Relaxed structures from a DFT study of Ni on Si's site at the C core of the basal 90° Shockley partial in SiC (P63mc)

They can include metastable forms and reference structures, such as a clean host or a free molecule. Learned potentials proposed many of the starting structures, and made any amorphous part.

The defect in the dipole's cell (C448NiSi447, charge -1, net moment 1 μB), relaxed in r2SCAN:
896
Lattice="19.5527 -20.1928 -1.5565 17.7566 20.1928 1.5522 0 0 12.3107" pbc="T T T"
Si 8.937 -2.343 -0.167
C 8.884 -5.504 -0.061
C 17.582 -17.964 -0.017
Si 19.377 -17.344 -0.014
C 19.459 -15.45 -0.013
Si 15.942 -14.794 -0.012
Si 21.251 -14.828 -0.015
C 15.971 -12.903 -0.012
C 21.286 -12.923 -0.014
Si 14.207 -12.272 -0.012
Si 19.516 -12.289 -0.013
Si 24.857 -12.315 -0.02
C 14.204 -10.399 -0.013
C 19.521 -10.396 -0.012
C 24.866 -10.399 -0.014
Si 12.427 -9.785 -0.014
Si 17.743 -9.764 -0.011
Si 23.085 -9.758 -0.012
Si 28.434 -9.761 -0.015
C 12.408 -7.911 -0.019
C 17.718 -7.871 -0.01
C 23.075 -7.845 -0.009
C 28.442 -7.83 -0.008
Si 8.88 -7.35 -0.035
Si 14.166 -7.275 -0.012
Si 19.488 -7.241 -0.009
Si 24.857 -7.199 -0.008
Si 30.234 -7.205 -0.017
C 14.121 -5.398 -0.009
C 19.433 -5.35 -0.007
C 24.827 -5.286 -0.003
C 30.259 -5.287 -0.021
Si 10.63 -4.868 -0.017
Si 5.405 -4.821 -0.022
Si 15.866 -4.743 -0.006
Si 21.198 -4.707 -0.008
Si 32.081 -4.688 -0.013
Si 26.617 -4.618 0.031
C 10.627 -3.032 -0.002
C 5.484 -2.948 -0.019
C 15.762 -2.852 0.001
C 21.082 -2.811 -0.01
C 32.162 -2.782 -0.018
Si 3.795 -2.242 0.003
Si 13.971 -2.245 0.004
Si 19.26 -2.197 -0.005
Si 24.64 -2.116 0.012
Si 30.375 -2.107 -0.03
C 13.765 -0.359 0.027
C 19.053 -0.312 -0.002
C 36.013 -0.303 -0.009
C 26.562 -2.683 0.091
C 4.073 -0.354 0.057
Si 5.995 0.219 0.08
Si 11.96 0.247 0.077
Si 27.17 0.537 0.371
Si 9.411 0.229 1.25
C 8.061 -3.034 1.374
Si 25.078 0.534 1.404
C 8.98 2.11 1.448
C 20.237 -17.981 1.527
C 22.125 -15.469 1.525
C 16.809 -15.432 1.525
Si 23.929 -14.859 1.517
Si 18.59 -14.809 1.525
C 13.327 -12.881 1.527
C 18.625 -12.912 1.526
C 23.957 -12.943 1.52
Si 16.859 -12.28 1.526
Si 22.183 -12.3 1.524
C 11.549 -10.409 1.526
C 16.859 -10.396 1.526
C 22.192 -10.396 1.527
C 27.541 -10.407 1.524
Si 9.772 -9.805 1.524
Si 15.083 -9.773 1.526
Si 20.409 -9.763 1.528
Si 25.761 -9.756 1.525
C 9.763 -7.942 1.511
C 15.06 -7.889 1.525
C 20.39 -7.862 1.53
C 25.761 -7.832 1.53
Si 11.524 -7.317 1.525
Si 16.821 -7.254 1.529
Si 22.166 -7.227 1.53
Si 27.548 -7.188 1.535
C 6.253 -5.466 1.515
C 11.502 -5.456 1.528
C 16.767 -5.368 1.532
C 22.116 -5.331 1.532
C 27.555 -5.267 1.547
Si 8.023 -4.877 1.459
Si 13.234 -4.779 1.531
Si 18.522 -4.725 1.532
Si 23.89 -4.677 1.534
Si 29.384 -4.655 1.532
C 2.886 -2.875 1.535
C 13.159 -2.89 1.545
C 18.407 -2.832 1.535
C 23.773 -2.782 1.536
C 29.454 -2.758 1.532
Si 6.366 -2.363 1.522
Si 11.385 -2.295 1.533
Si 16.602 -2.214 1.542
Si 21.935 -2.175 1.534
Si 33.117 -2.172 1.525
C 1.35 -0.319 1.543
C 21.691 -0.293 1.531
C 33.361 -0.28 1.498
Si 19.89 0.328 1.541
Si 35.165 0.337 1.52
Si 29.927 0.395 1.523
C 3.365 2.189 1.542
C 19.726 2.22 1.543
Si 5.205 2.781 1.528
Si 10.76 2.766 1.528
Si 16.155 2.823 1.549
Si 21.469 2.864 1.541
Si 31.861 2.895 1.542
C 5.259 4.689 1.531
C 10.697 4.67 1.538
C 16.072 4.715 1.545
C 21.398 4.748 1.546
C 31.923 4.781 1.542
Si 7.067 5.303 1.507
Si 12.474 5.321 1.542
Si 17.84 5.355 1.544
Si 28.428 5.459 1.548
C 7.081 7.231 1.529
C 12.448 7.233 1.542
C 17.801 7.251 1.544
C 23.12 7.28 1.547
C 28.427 7.323 1.542
Si 10.657 7.857 1.54
Si 16.015 7.871 1.544
Si 21.343 7.886 1.544
Si 26.652 7.916 1.548
C 10.66 9.776 1.543
C 16.008 9.766 1.544
C 21.329 9.762 1.542
C 26.644 9.776 1.538
Si 14.23 10.405 1.545
Si 19.558 10.394 1.543
Si 24.867 10.382 1.539
C 24.865 12.247 1.534
C 14.251 12.311 1.547
C 19.57 12.283 1.543
Si 16.04 12.93 1.546
Si 21.346 12.895 1.54
C 16.095 14.824 1.547
C 21.385 14.772 1.54
Si 17.892 15.449 1.546
Si 16.258 17.995 1.549
Si 27.66 -2.092 1.607
C 11.169 -0.409 1.62
C 16.387 -0.329 1.558
Si 3.168 0.297 1.551
Si 14.562 0.289 1.583
C 14.388 2.183 1.556
C 30.085 2.289 1.558
C 24.912 2.385 1.552
Si 26.664 2.991 1.602
C 26.667 4.846 1.573
Si 23.148 5.402 1.551
C 18.004 17.344 1.55
C 6.754 -0.529 1.749
C 28.156 -0.239 1.737
C 8.274 -0.529 2.485
Si 8.8 -2.355 2.911
Si 8.88 -7.339 3.046
C 8.874 -5.481 3.022
Si 24.68 -2.12 3.045
C 24.409 -0.238 3.001
C 30.82 -0.248 3.014
Si 22.552 0.359 3.05
Si 7.951 2.725 2.978
C 7.958 4.649 3.033
C 17.579 -17.964 3.063
Si 19.374 -17.343 3.066
C 19.457 -15.449 3.065
Si 15.953 -14.781 3.065
Si 21.249 -14.827 3.064
C 15.978 -12.896 3.066
C 21.285 -12.923 3.063
Si 14.21 -12.274 3.068
Si 19.515 -12.29 3.065
Si 24.858 -12.316 3.059
C 14.206 -10.401 3.066
C 19.52 -10.396 3.067
C 24.867 -10.4 3.064
Si 12.431 -9.79 3.064
Si 17.742 -9.766 3.067
Si 23.085 -9.759 3.066
Si 28.433 -9.761 3.066
C 12.415 -7.922 3.059
C 17.717 -7.873 3.068
C 23.075 -7.846 3.068
C 28.441 -7.83 3.075
Si 14.169 -7.279 3.063
Si 19.487 -7.242 3.069
Si 24.858 -7.201 3.069
Si 30.234 -7.205 3.076
C 14.128 -5.403 3.065
C 19.431 -5.352 3.071
C 24.83 -5.289 3.07
C 30.261 -5.287 3.084
Si 5.406 -4.822 3.061
Si 10.611 -4.825 3.051
Si 15.868 -4.743 3.072
Si 21.196 -4.709 3.071
Si 32.087 -4.696 3.073
Si 26.62 -4.621 3.076
C 5.489 -2.946 3.068
C 10.568 -2.934 3.06
C 15.766 -2.851 3.08
C 21.076 -2.816 3.071
C 32.182 -2.801 3.077
C 26.57 -2.688 3.079
Si 3.782 -2.251 3.074
Si 13.974 -2.242 3.088
Si 19.258 -2.199 3.075
Si 30.413 -2.111 3.069
C 3.973 -0.353 3.1
C 13.71 -0.361 3.147
C 19.043 -0.315 3.074
C 36.001 -0.302 3.07
Si 5.771 0.236 3.13
Si 0.508 0.32 3.085
Si 17.242 0.312 3.087
Si 32.565 0.362 3.05
C 6.076 2.129 3.063
C 11.673 2.127 3.098
C 17.073 2.205 3.085
C 22.355 2.246 3.082
C 32.713 2.256 3.075
C 27.528 2.377 3.148
Si 2.498 2.825 3.084
Si 13.457 2.787 3.096
Si 18.826 2.843 3.081
Si 24.072 2.928 3.102
Si 34.49 2.871 3.074
Si 29.279 3 3.092
C 13.383 4.686 3.084
C 18.744 4.73 3.082
C 24.032 4.799 3.101
C 29.302 4.852 3.082
Si 9.762 5.282 3.069
Si 15.16 5.337 3.085
Si 20.502 5.373 3.083
Si 25.784 5.444 3.107
Si 31.073 5.438 3.081
C 9.761 7.213 3.078
C 15.125 7.241 3.083
C 20.465 7.261 3.083
C 25.771 7.31 3.091
Si 7.98 7.862 3.071
Si 13.335 7.863 3.084
Si 18.684 7.878 3.082
Si 23.995 7.902 3.085
Si 29.312 7.921 3.082
C 13.333 9.77 3.084
C 18.672 9.764 3.082
C 23.983 9.767 3.079
Si 11.554 10.421 3.083
Si 16.899 10.4 3.083
Si 22.211 10.388 3.08
C 11.568 12.346 3.085
C 16.918 12.297 3.084
C 22.215 12.265 3.079
Si 18.699 12.917 3.082
Si 23.989 12.864 3.073
Si 13.366 12.953 3.084
C 18.751 14.806 3.084
C 13.41 14.853 3.084
Si 20.538 15.425 3.08
Si 15.221 15.468 3.085
C 15.327 17.366 3.085
Si 18.913 17.978 3.089
Si 11.836 0.226 3.2
Si 27.877 0.565 3.444
Si 8.331 0.214 4.29
C 8.051 -3.008 4.499
Si 29.971 0.541 4.472
C 8.796 2.085 4.509
C 20.236 -17.98 4.604
C 22.125 -15.468 4.602
C 16.807 -15.434 4.604
Si 23.929 -14.858 4.599
Si 18.589 -14.811 4.605
C 13.324 -12.888 4.606
C 18.625 -12.913 4.605
C 23.957 -12.942 4.598
Si 16.859 -12.28 4.606
Si 22.183 -12.3 4.602
C 11.55 -10.409 4.603
C 16.859 -10.396 4.607
C 22.192 -10.396 4.604
C 27.54 -10.41 4.601
Si 9.773 -9.807 4.599
Si 15.084 -9.771 4.605
Si 20.41 -9.762 4.606
Si 25.761 -9.757 4.604
C 9.764 -7.945 4.584
C 15.059 -7.888 4.605
C 20.391 -7.86 4.607
C 25.76 -7.83 4.608
Si 11.525 -7.318 4.59
Si 16.821 -7.254 4.607
Si 22.169 -7.224 4.608
Si 27.544 -7.179 4.614
C 6.254 -5.47 4.593
C 11.502 -5.455 4.584
C 16.767 -5.369 4.611
C 22.123 -5.326 4.609
C 27.533 -5.243 4.626
Si 8.016 -4.866 4.558
Si 13.242 -4.793 4.605
Si 18.521 -4.725 4.611
Si 23.901 -4.67 4.607
Si 29.338 -4.604 4.609
C 2.882 -2.871 4.612
C 13.177 -2.915 4.616
C 18.407 -2.833 4.615
C 23.807 -2.767 4.599
C 29.336 -2.629 4.605
Si 11.409 -2.359 4.628
Si 6.368 -2.303 4.602
Si 16.606 -2.215 4.62
Si 21.946 -2.173 4.604
Si 33.128 -2.173 4.607
C 1.354 -0.319 4.632
C 16.406 -0.329 4.629
C 21.691 -0.294 4.581
C 33.362 -0.281 4.605
Si 14.596 0.29 4.648
Si 19.889 0.327 4.603
Si 35.163 0.337 4.614
Si 25.118 0.386 4.6
C 3.371 2.185 4.628
C 14.404 2.184 4.629
C 19.722 2.219 4.618
C 24.959 2.284 4.633
C 30.143 2.391 4.621
Si 10.684 2.685 4.606
Si 5.21 2.777 4.624
Si 16.163 2.826 4.624
Si 21.463 2.864 4.618
Si 31.895 2.938 4.616
C 10.658 4.623 4.615
C 5.261 4.685 4.614
C 16.076 4.716 4.622
C 21.395 4.749 4.622
C 26.664 4.833 4.649
C 31.943 4.81 4.618
Si 7.068 5.294 4.592
Si 12.454 5.297 4.62
Si 17.842 5.357 4.621
Si 23.142 5.415 4.627
Si 28.428 5.448 4.631
C 7.083 7.224 4.607
C 12.438 7.219 4.62
C 17.802 7.251 4.621
C 23.116 7.288 4.624
C 28.427 7.316 4.623
Si 10.654 7.855 4.617
Si 16.015 7.871 4.621
Si 21.34 7.889 4.622
Si 26.653 7.914 4.626
C 10.659 9.776 4.62
C 16.008 9.766 4.621
C 21.327 9.764 4.619
C 26.644 9.773 4.616
Si 14.23 10.406 4.621
Si 19.557 10.395 4.62
Si 24.869 10.382 4.616
C 24.866 12.25 4.611
C 14.251 12.313 4.623
C 19.569 12.284 4.621
Si 16.04 12.931 4.622
Si 21.345 12.895 4.618
C 16.093 14.825 4.623
C 21.385 14.774 4.618
Si 17.89 15.451 4.623
C 18 17.348 4.626
Si 16.253 17.995 4.625
Si 27.379 -2.064 4.673
C 6.583 -0.408 4.675
Si 3.175 0.294 4.655
Si 26.67 2.973 4.676
C 11.034 -0.529 4.831
C 26.894 -0.232 4.799
C 9.496 -0.55 5.486
Si 8.965 -2.374 5.974
C 17.583 -17.965 6.139
Si 19.378 -17.345 6.144
C 19.459 -15.45 6.143
Si 15.942 -14.794 6.143
Si 21.251 -14.829 6.143
C 15.971 -12.904 6.143
C 21.286 -12.924 6.142
Si 14.207 -12.272 6.143
Si 19.516 -12.29 6.143
Si 24.859 -12.317 6.137
C 14.204 -10.399 6.143
C 19.521 -10.396 6.144
C 24.867 -10.401 6.142
Si 12.428 -9.786 6.142
Si 17.743 -9.764 6.145
Si 23.086 -9.759 6.144
Si 28.433 -9.762 6.141
C 12.408 -7.913 6.138
C 17.718 -7.871 6.146
C 23.075 -7.846 6.146
C 28.442 -7.83 6.147
Si 8.88 -7.351 6.12
Si 14.167 -7.278 6.145
Si 19.488 -7.241 6.147
Si 24.857 -7.2 6.147
Si 30.234 -7.205 6.139
C 8.885 -5.504 6.093
C 14.124 -5.402 6.149
C 19.433 -5.35 6.149
C 30.259 -5.287 6.134
Si 10.637 -4.879 6.138
Si 5.401 -4.822 6.126
Si 21.198 -4.707 6.148
Si 32.081 -4.688 6.143
C 10.645 -3.05 6.148
C 5.472 -2.946 6.117
C 21.083 -2.811 6.146
C 32.162 -2.782 6.137
Si 30.375 -2.107 6.126
C 24.232 -0.262 6.104
C 36.011 -0.304 6.146
C 30.643 -0.215 6.078
Si 22.488 0.35 6.13
Si 32.499 0.372 6.123
C 11.695 2.126 6.147
Si 7.956 2.721 6.097
C 7.96 4.646 6.128
C 24.827 -5.286 6.153
Si 15.868 -4.745 6.151
Si 26.617 -4.618 6.187
C 15.767 -2.854 6.159
C 26.562 -2.683 6.247
Si 3.78 -2.243 6.155
Si 13.979 -2.249 6.163
Si 19.261 -2.197 6.152
Si 24.64 -2.116 6.168
C 4.034 -0.352 6.208
C 13.779 -0.362 6.189
C 19.054 -0.312 6.156
Si 11.98 0.232 6.233
Si 0.503 0.32 6.163
Si 17.239 0.312 6.171
C 6.099 2.133 6.178
C 17.071 2.205 6.166
C 22.347 2.245 6.153
C 32.701 2.258 6.154
C 27.516 2.354 6.227
Si 2.495 2.828 6.165
Si 13.466 2.796 6.157
Si 18.826 2.84 6.161
Si 24.066 2.933 6.155
Si 29.27 2.947 6.175
Si 34.486 2.868 6.156
C 13.386 4.692 6.159
C 18.744 4.728 6.161
C 24.03 4.801 6.159
C 29.295 4.82 6.168
Si 9.761 5.281 6.151
Si 15.162 5.34 6.159
Si 20.502 5.371 6.161
Si 25.784 5.442 6.181
Si 31.066 5.426 6.159
C 9.762 7.212 6.155
C 15.126 7.242 6.159
C 20.465 7.26 6.161
C 25.771 7.308 6.167
Si 7.979 7.859 6.151
Si 13.335 7.861 6.158
Si 18.684 7.877 6.16
Si 23.994 7.901 6.163
Si 29.312 7.922 6.159
C 13.335 9.768 6.159
C 18.672 9.764 6.159
C 23.983 9.766 6.156
Si 11.556 10.415 6.16
Si 16.899 10.399 6.16
Si 22.211 10.388 6.158
C 11.574 12.334 6.163
C 16.917 12.298 6.161
C 22.215 12.265 6.156
Si 13.369 12.95 6.164
Si 18.698 12.917 6.16
Si 23.99 12.862 6.15
C 13.416 14.849 6.166
C 18.749 14.806 6.161
Si 20.536 15.427 6.158
Si 15.224 15.467 6.164
C 15.333 17.365 6.166
Si 18.909 17.979 6.168
Si 5.902 0.23 6.256
Si 27.17 0.537 6.526
Si 9.381 0.212 7.32
C 8.054 -3.029 7.515
Si 8.022 -4.874 7.614
Si 25.078 0.534 7.559
C 8.984 2.102 7.558
C 20.237 -17.982 7.686
C 22.126 -15.47 7.683
C 16.809 -15.432 7.681
Si 23.932 -14.862 7.678
Si 18.589 -14.809 7.681
C 13.327 -12.881 7.683
C 18.625 -12.912 7.681
C 23.958 -12.945 7.678
Si 16.859 -12.28 7.681
Si 22.184 -12.3 7.681
C 11.549 -10.409 7.682
C 16.859 -10.396 7.682
C 22.192 -10.397 7.682
C 27.541 -10.408 7.679
Si 9.772 -9.806 7.679
Si 15.083 -9.773 7.683
Si 20.41 -9.763 7.683
Si 25.762 -9.758 7.681
C 9.762 -7.942 7.667
C 15.06 -7.889 7.683
C 20.39 -7.862 7.685
C 25.761 -7.832 7.685
Si 11.524 -7.317 7.683
Si 16.821 -7.254 7.685
Si 22.166 -7.227 7.685
Si 27.548 -7.188 7.69
C 6.251 -5.466 7.664
C 11.501 -5.457 7.687
C 16.767 -5.368 7.689
C 22.116 -5.331 7.687
C 27.555 -5.267 7.702
Si 13.232 -4.779 7.687
Si 18.521 -4.725 7.689
Si 23.89 -4.677 7.689
Si 29.384 -4.655 7.688
C 2.884 -2.876 7.691
C 13.155 -2.889 7.7
C 18.406 -2.832 7.692
C 23.773 -2.782 7.692
C 29.454 -2.758 7.688
Si 6.344 -2.375 7.657
Si 11.378 -2.299 7.685
Si 16.601 -2.214 7.701
Si 21.935 -2.175 7.689
Si 33.118 -2.172 7.681
C 1.345 -0.319 7.702
C 16.386 -0.328 7.718
C 21.691 -0.293 7.687
C 33.361 -0.28 7.654
Si 3.161 0.295 7.722
Si 14.56 0.289 7.745
Si 19.891 0.328 7.698
Si 35.165 0.336 7.677
Si 29.927 0.395 7.679
C 3.363 2.188 7.704
C 14.386 2.183 7.709
C 19.726 2.22 7.699
C 30.085 2.289 7.713
C 24.912 2.385 7.707
Si 5.202 2.781 7.707
Si 10.754 2.761 7.676
Si 16.154 2.823 7.703
Si 21.469 2.864 7.696
Si 31.861 2.895 7.698
C 5.257 4.689 7.692
C 10.694 4.665 7.69
C 16.072 4.714 7.699
C 21.398 4.748 7.701
C 26.667 4.846 7.729
C 31.923 4.781 7.697
Si 7.069 5.291 7.678
Si 12.472 5.319 7.699
Si 17.84 5.355 7.699
Si 23.148 5.402 7.707
Si 28.428 5.459 7.703
C 7.082 7.224 7.686
C 12.448 7.231 7.698
C 17.8 7.251 7.698
C 23.12 7.28 7.702
C 28.427 7.323 7.698
Si 10.656 7.854 7.696
Si 16.015 7.871 7.699
Si 21.342 7.886 7.699
Si 26.652 7.916 7.703
C 10.659 9.775 7.698
C 16.008 9.766 7.699
C 21.328 9.762 7.697
C 26.644 9.775 7.694
Si 14.23 10.404 7.699
Si 19.557 10.394 7.698
Si 24.867 10.381 7.694
C 24.865 12.246 7.688
C 14.251 12.311 7.701
C 19.569 12.283 7.698
Si 16.04 12.93 7.701
Si 21.344 12.894 7.695
C 16.094 14.824 7.702
C 21.382 14.772 7.694
Si 17.891 15.449 7.702
C 18.002 17.345 7.706
Si 16.256 17.995 7.704
Si 27.66 -2.092 7.763
C 6.681 -0.544 7.834
C 11.13 -0.414 7.751
Si 26.664 2.991 7.758
C 28.156 -0.239 7.892
C 8.152 -0.501 8.466
Si 8.771 -2.311 9.061
C 17.578 -17.964 9.219
Si 19.374 -17.343 9.221
C 19.456 -15.449 9.22
Si 15.953 -14.781 9.221
Si 21.249 -14.827 9.219
C 15.978 -12.896 9.222
C 21.285 -12.923 9.219
Si 14.209 -12.274 9.223
Si 19.514 -12.289 9.221
Si 24.862 -12.319 9.214
C 14.206 -10.401 9.222
C 19.52 -10.396 9.222
C 24.869 -10.402 9.219
Si 12.43 -9.789 9.22
Si 17.742 -9.766 9.222
Si 23.087 -9.76 9.221
Si 28.434 -9.761 9.22
C 12.414 -7.921 9.216
C 17.717 -7.873 9.224
C 23.076 -7.846 9.224
C 28.442 -7.829 9.23
Si 8.879 -7.337 9.2
Si 14.168 -7.276 9.22
Si 19.487 -7.242 9.224
Si 24.858 -7.201 9.224
Si 30.234 -7.205 9.231
C 8.872 -5.481 9.175
C 14.124 -5.399 9.223
C 19.431 -5.352 9.227
C 24.83 -5.289 9.225
C 30.261 -5.287 9.239
Si 5.404 -4.827 9.214
Si 10.603 -4.815 9.205
Si 15.865 -4.741 9.228
Si 21.196 -4.708 9.226
Si 32.087 -4.696 9.229
Si 26.62 -4.621 9.231
C 5.487 -2.963 9.214
C 10.548 -2.919 9.21
C 15.758 -2.849 9.237
C 21.076 -2.816 9.227
C 32.182 -2.801 9.232
C 26.57 -2.688 9.234
Si 3.787 -2.248 9.23
Si 13.961 -2.238 9.245
Si 19.257 -2.198 9.231
Si 24.681 -2.12 9.2
Si 30.413 -2.111 9.224
C 19.043 -0.314 9.23
C 36.002 -0.302 9.228
C 24.409 -0.238 9.157
C 30.82 -0.248 9.169
Si 0.51 0.318 9.246
Si 17.241 0.313 9.244
Si 22.553 0.359 9.206
Si 32.565 0.362 9.206
C 6.093 2.111 9.223
C 11.671 2.135 9.248
C 17.072 2.206 9.24
C 22.356 2.246 9.238
C 32.713 2.256 9.23
Si 7.99 2.634 9.167
Si 2.501 2.823 9.246
Si 13.454 2.787 9.248
Si 18.825 2.843 9.236
Si 34.49 2.871 9.23
Si 29.279 3 9.248
C 7.969 4.619 9.189
C 13.384 4.688 9.239
C 18.743 4.73 9.237
C 29.302 4.852 9.238
Si 9.762 5.274 9.228
Si 15.16 5.338 9.239
Si 20.502 5.373 9.238
Si 31.072 5.438 9.236
C 9.762 7.211 9.233
C 15.126 7.242 9.238
C 20.465 7.261 9.238
C 25.771 7.31 9.246
Si 7.982 7.858 9.227
Si 13.337 7.865 9.238
Si 18.684 7.877 9.237
Si 23.995 7.902 9.241
Si 29.311 7.921 9.237
C 13.334 9.772 9.238
C 18.672 9.763 9.237
C 23.983 9.767 9.234
Si 11.554 10.421 9.237
Si 16.899 10.399 9.238
Si 22.211 10.388 9.235
C 11.568 12.346 9.24
C 16.917 12.297 9.239
C 22.214 12.265 9.233
Si 18.698 12.917 9.238
Si 23.988 12.864 9.226
Si 13.366 12.953 9.239
C 18.75 14.805 9.239
C 13.411 14.853 9.24
Si 20.537 15.424 9.236
Si 15.222 15.468 9.241
C 15.327 17.366 9.241
Si 18.911 17.978 9.246
C 3.984 -0.356 9.257
C 13.681 -0.358 9.299
Si 5.824 0.213 9.297
Si 11.785 0.24 9.347
C 27.528 2.377 9.304
Si 24.072 2.928 9.257
C 24.032 4.799 9.256
Si 25.784 5.444 9.262
Si 27.877 0.565 9.599
Ni 8.481 0.131 10.308
Si 29.971 0.541 10.627
Si 23.931 -14.86 10.748
C 9.762 -7.944 10.739
Si 11.521 -7.311 10.745
C 6.255 -5.467 10.749
C 11.495 -5.446 10.739
Si 8.02 -4.861 10.712
C 8.056 -3.006 10.657
C 21.692 -0.293 10.736
C 8.897 2.123 10.697
Si 7.082 5.276 10.744
C 20.237 -17.98 10.758
C 22.126 -15.468 10.756
C 16.807 -15.433 10.76
Si 18.588 -14.81 10.76
C 13.324 -12.888 10.762
C 18.624 -12.913 10.76
C 23.958 -12.943 10.752
Si 16.859 -12.28 10.761
Si 22.184 -12.3 10.756
C 11.549 -10.408 10.759
C 16.859 -10.396 10.762
C 22.192 -10.396 10.76
C 27.54 -10.409 10.756
Si 9.772 -9.806 10.754
Si 15.083 -9.771 10.76
Si 20.41 -9.762 10.761
Si 25.762 -9.756 10.758
C 15.059 -7.887 10.76
C 20.392 -7.86 10.763
C 25.76 -7.83 10.763
Si 16.82 -7.253 10.762
Si 22.169 -7.224 10.763
Si 27.544 -7.179 10.769
C 16.766 -5.368 10.766
C 22.123 -5.326 10.764
C 27.533 -5.243 10.781
Si 13.232 -4.784 10.76
Si 18.52 -4.725 10.766
Si 23.901 -4.67 10.762
Si 29.338 -4.604 10.764
C 2.89 -2.872 10.771
C 13.154 -2.901 10.772
C 18.404 -2.832 10.77
C 23.807 -2.766 10.755
C 29.336 -2.629 10.76
Si 6.364 -2.319 10.755
Si 11.374 -2.338 10.784
Si 16.601 -2.213 10.774
Si 21.946 -2.173 10.759
Si 33.129 -2.173 10.763
Si 27.379 -2.064 10.829
C 6.606 -0.479 10.813
C 1.365 -0.32 10.791
C 16.397 -0.328 10.781
C 33.362 -0.281 10.76
Si 3.199 0.289 10.811
Si 14.581 0.292 10.798
Si 19.889 0.328 10.759
Si 35.163 0.337 10.77
Si 25.119 0.386 10.756
C 3.381 2.182 10.786
C 14.4 2.186 10.783
C 19.721 2.22 10.774
C 24.959 2.284 10.788
C 30.143 2.391 10.776
Si 10.694 2.714 10.767
Si 5.23 2.761 10.776
Si 16.161 2.826 10.779
Si 21.463 2.864 10.774
Si 31.894 2.938 10.772
Si 26.67 2.973 10.831
C 10.681 4.649 10.772
C 5.268 4.676 10.77
C 16.076 4.717 10.777
C 21.395 4.749 10.777
C 26.664 4.833 10.804
C 31.943 4.81 10.773
Si 12.462 5.309 10.775
Si 17.842 5.357 10.776
Si 23.142 5.415 10.783
Si 28.428 5.448 10.786
C 7.086 7.217 10.762
C 12.445 7.228 10.775
C 17.802 7.252 10.776
C 23.116 7.288 10.779
C 28.427 7.316 10.778
Si 10.656 7.855 10.771
Si 16.016 7.872 10.776
Si 21.34 7.889 10.777
Si 26.652 7.915 10.782
C 10.66 9.777 10.775
C 16.008 9.767 10.776
C 21.327 9.764 10.775
C 26.644 9.774 10.771
Si 14.231 10.407 10.776
Si 19.556 10.395 10.776
Si 24.868 10.384 10.772
C 14.251 12.314 10.778
C 19.569 12.283 10.776
C 24.865 12.251 10.765
Si 16.04 12.931 10.778
Si 21.344 12.894 10.773
C 16.094 14.825 10.779
C 21.383 14.77 10.773
Si 17.891 15.451 10.779
C 18.002 17.347 10.784
Si 16.254 17.995 10.782
C 10.96 -0.505 11.002
C 26.894 -0.232 10.954
C 9.429 -0.488 11.806
C 30.642 -0.215 12.234
Si 8.002 2.696 12.237
C 24.233 -0.262 12.259
Si 0.507 0.32 12.316
Si 17.236 0.313 12.322
Si 22.488 0.35 12.286
Si 32.498 0.372 12.278
C 6.132 2.123 12.326
C 11.702 2.14 12.311
C 17.07 2.205 12.32
C 22.347 2.245 12.308
C 32.701 2.258 12.309
Si 2.498 2.827 12.315
Si 13.469 2.801 12.317
Si 18.825 2.841 12.316
Si 24.066 2.933 12.311
Si 29.27 2.947 12.33
Si 34.485 2.868 12.311
C 7.972 4.643 12.289
C 13.391 4.697 12.315
C 18.743 4.729 12.316
C 24.03 4.801 12.315
C 29.295 4.82 12.323
Si 9.767 5.286 12.302
Si 15.164 5.342 12.315
Si 20.502 5.372 12.317
Si 25.784 5.442 12.336
Si 31.066 5.426 12.314
C 9.764 7.217 12.311
C 15.128 7.244 12.315
C 20.465 7.26 12.316
C 25.771 7.308 12.322
Si 7.981 7.86 12.303
Si 13.338 7.865 12.313
Si 18.684 7.877 12.316
Si 23.995 7.902 12.318
Si 29.311 7.922 12.315
C 13.336 9.77 12.315
C 18.672 9.763 12.315
C 23.984 9.767 12.312
Si 11.556 10.416 12.315
Si 16.899 10.4 12.316
Si 22.211 10.388 12.313
C 11.574 12.335 12.318
C 16.917 12.298 12.316
C 22.216 12.265 12.311
Si 13.369 12.95 12.319
Si 18.699 12.917 12.315
Si 23.991 12.865 12.306
C 13.416 14.849 12.322
C 18.751 14.806 12.316
Si 20.539 15.427 12.315
Si 15.225 15.467 12.319
C 15.334 17.365 12.322
Si 18.917 17.979 12.325
C 27.516 2.354 12.382
